Relaxed surfaces of Ni2SbTe2 (P63/mmc)

Miller indices refer to the conventional cell with roughly a = 3.9 Å, c = 15.7 Å. A slab's termination, or an adsorbate's site, needn't be the most stable one. Unless it was free, the lattice is the bulk crystal's, which may come from another functional.

A (0001) slab (4 Ni, 2 Sb and 4 Te atoms), relaxed in RPBE:
10
Lattice="3.8894 0 0 -1.9447 3.3684 0 0 0 27.3893" pbc="T T F"
Te 1.945 1.123 5.568
Ni 0 0 6.853
Sb 0 2.246 8.198
Ni 0 0 9.543
Te 1.945 1.123 10.828
Te 0 2.246 16.562
Ni 0 0 17.846
Sb 1.945 1.123 19.191
Ni 0 0 20.537
Te 0 2.246 21.821

A (0001) slab with CO2H added as an adsorbate (1 C, 1 H, 12 Ni, 2 O, 6 Sb and 12 Te atoms), relaxed in RPBE with the first 15 atoms held:
34
Lattice="0 6.7367 0 -5.8342 3.3684 0 0 0 27.3893" pbc="T T F"
Te -1.945 1.123 4.318
Te -3.889 4.491 4.318
Te 0 4.491 4.318
Ni 0 0 5.603
Ni -1.945 3.368 5.603
Ni -3.889 6.737 5.603
Sb -3.889 2.246 6.948
Sb 0 2.246 6.948
Sb -1.945 5.614 6.948
Ni 0 0 8.293
Ni -1.945 3.368 8.293
Ni -3.889 6.737 8.293
Te -1.945 1.123 9.578
Te -3.889 4.491 9.578
Te 0 4.491 9.578
Te -3.684 2.346 14.548
Te -5.629 5.716 14.547
Te -1.741 5.714 14.545
Ni -5.622 3.475 15.822
Ni -1.742 3.464 15.824
Ni -3.69 6.838 15.825
Sb -1.737 1.236 17.123
Sb -3.698 4.585 17.135
Sb -5.618 7.955 17.125
Ni -1.741 3.446 18.519
Ni -5.609 3.48 18.524
Ni -3.708 6.849 18.523
Te -1.732 5.719 19.685
Te -3.681 2.339 19.793
Te -5.635 5.721 19.789
H -5.799 9.758 21.928
C -1.742 5.671 22.013
O -2.708 5.262 22.59
O -0.623 6.12 22.602

A (0001) slab (12 Ni, 6 Sb and 12 Te atoms), relaxed in RPBE with the first 15 atoms held:
30
Lattice="0 6.7367 0 -5.8342 3.3684 0 0 0 27.3893" pbc="T T F"
Te -1.945 1.123 4.318
Te -3.889 4.491 4.318
Te 0 4.491 4.318
Ni 0 0 5.603
Ni -1.945 3.368 5.603
Ni -3.889 6.737 5.603
Sb -3.889 2.246 6.948
Sb 0 2.246 6.948
Sb -1.945 5.614 6.948
Ni 0 0 8.293
Ni -1.945 3.368 8.293
Ni -3.889 6.737 8.293
Te -1.945 1.123 9.578
Te -3.889 4.491 9.578
Te 0 4.491 9.578
Te -3.685 2.346 14.587
Te -5.63 5.715 14.587
Te -1.741 5.714 14.588
Ni -5.63 3.469 15.862
Ni -1.741 3.469 15.862
Ni -3.686 6.837 15.862
Sb -1.741 1.223 17.209
Sb -3.685 4.592 17.209
Sb -5.63 7.96 17.209
Ni -5.63 3.469 18.554
Ni -1.741 3.469 18.554
Ni -3.686 6.838 18.554
Te -3.685 2.346 19.83
Te -5.63 5.715 19.83
Te -1.741 5.715 19.83

A (0001) slab with CO2H added as an adsorbate (1 C, 1 H, 12 Ni, 2 O, 6 Sb and 12 Te atoms), relaxed in RPBE with the first 15 atoms held:
34
Lattice="0 6.7367 0 -5.8342 3.3684 0 0 0 27.3893" pbc="T T F"
Te -1.945 1.123 4.318
Te -3.889 4.491 4.318
Te 0 4.491 4.318
Ni 0 0 5.603
Ni -1.945 3.368 5.603
Ni -3.889 6.737 5.603
Sb -3.889 2.246 6.948
Sb 0 2.246 6.948
Sb -1.945 5.614 6.948
Ni 0 0 8.293
Ni -1.945 3.368 8.293
Ni -3.889 6.737 8.293
Te -1.945 1.123 9.578
Te -3.889 4.491 9.578
Te 0 4.491 9.578
Te -5.681 5.499 15.244
Te -1.782 5.502 15.216
Te -3.739 8.867 15.218
Ni -1.786 3.263 16.492
Ni -3.732 6.652 16.502
Ni -5.697 9.964 16.517
Sb -3.753 4.391 17.792
Sb -5.686 7.741 17.91
Sb -1.79 7.756 17.873
Ni -5.651 3.284 19.228
Ni -1.852 3.27 19.18
Ni -3.715 6.583 19.218
Te -5.647 5.492 20.523
Te -1.768 5.48 20.478
Te -3.718 8.843 20.481
O -4.541 4.865 22.548
O -0.904 1.292 23.087
C -5.527 4.631 23.358
H -5.194 4.382 24.392

A (0001) slab with CO2H added as an adsorbate (1 C, 1 H, 12 Ni, 2 O, 6 Sb and 12 Te atoms), relaxed in RPBE with the first 15 atoms held:
34
Lattice="0 6.7367 0 -5.8342 3.3684 0 0 0 27.3893" pbc="T T F"
Te -1.945 1.123 4.318
Te -3.889 4.491 4.318
Te 0 4.491 4.318
Ni 0 0 5.603
Ni -1.945 3.368 5.603
Ni -3.889 6.737 5.603
Sb -3.889 2.246 6.948
Sb 0 2.246 6.948
Sb -1.945 5.614 6.948
Ni 0 0 8.293
Ni -1.945 3.368 8.293
Ni -3.889 6.737 8.293
Te -1.945 1.123 9.578
Te -3.889 4.491 9.578
Te 0 4.491 9.578
Te -3.859 2.431 14.466
Te -5.791 5.792 14.467
Te -1.905 5.793 14.495
Ni -1.914 3.547 15.738
Ni -5.761 3.545 15.766
Ni -3.88 6.906 15.754
Sb -1.907 1.278 17.033
Sb -5.804 8.036 17.131
Sb -3.843 4.669 17.161
Ni -1.893 3.481 18.419
Ni -0.005 0.201 18.477
Ni -3.818 6.959 18.468
Te -3.848 2.467 19.724
Te -5.784 5.833 19.727
Te -1.917 5.843 19.792
O -1.999 7.151 21.748
O -0.608 5.485 22.429
C -1.269 6.514 22.62
H -1.282 6.997 23.625

A (0001) slab (12 Ni, 6 Sb and 12 Te atoms), relaxed in RPBE with the first 15 atoms held:
30
Lattice="0 6.7367 0 -5.8342 3.3684 0 0 0 27.3893" pbc="T T F"
Te -1.945 1.123 4.318
Te -3.889 4.491 4.318
Te 0 4.491 4.318
Ni 0 0 5.603
Ni -1.945 3.368 5.603
Ni -3.889 6.737 5.603
Sb -3.889 2.246 6.948
Sb 0 2.246 6.948
Sb -1.945 5.614 6.948
Ni 0 0 8.293
Ni -1.945 3.368 8.293
Ni -3.889 6.737 8.293
Te -1.945 1.123 9.578
Te -3.889 4.491 9.578
Te 0 4.491 9.578
Te -5.679 5.499 15.237
Te -1.789 5.499 15.238
Te -3.734 8.867 15.238
Ni -1.789 3.254 16.514
Ni -3.734 6.622 16.514
Ni -5.678 9.991 16.514
Sb -3.734 4.377 17.86
Sb -5.679 7.745 17.861
Sb -1.789 7.745 17.861
Ni -1.789 3.254 19.206
Ni -3.734 6.622 19.207
Ni -5.679 9.99 19.207
Te -5.679 5.499 20.483
Te -1.79 5.499 20.483
Te -3.734 8.868 20.483
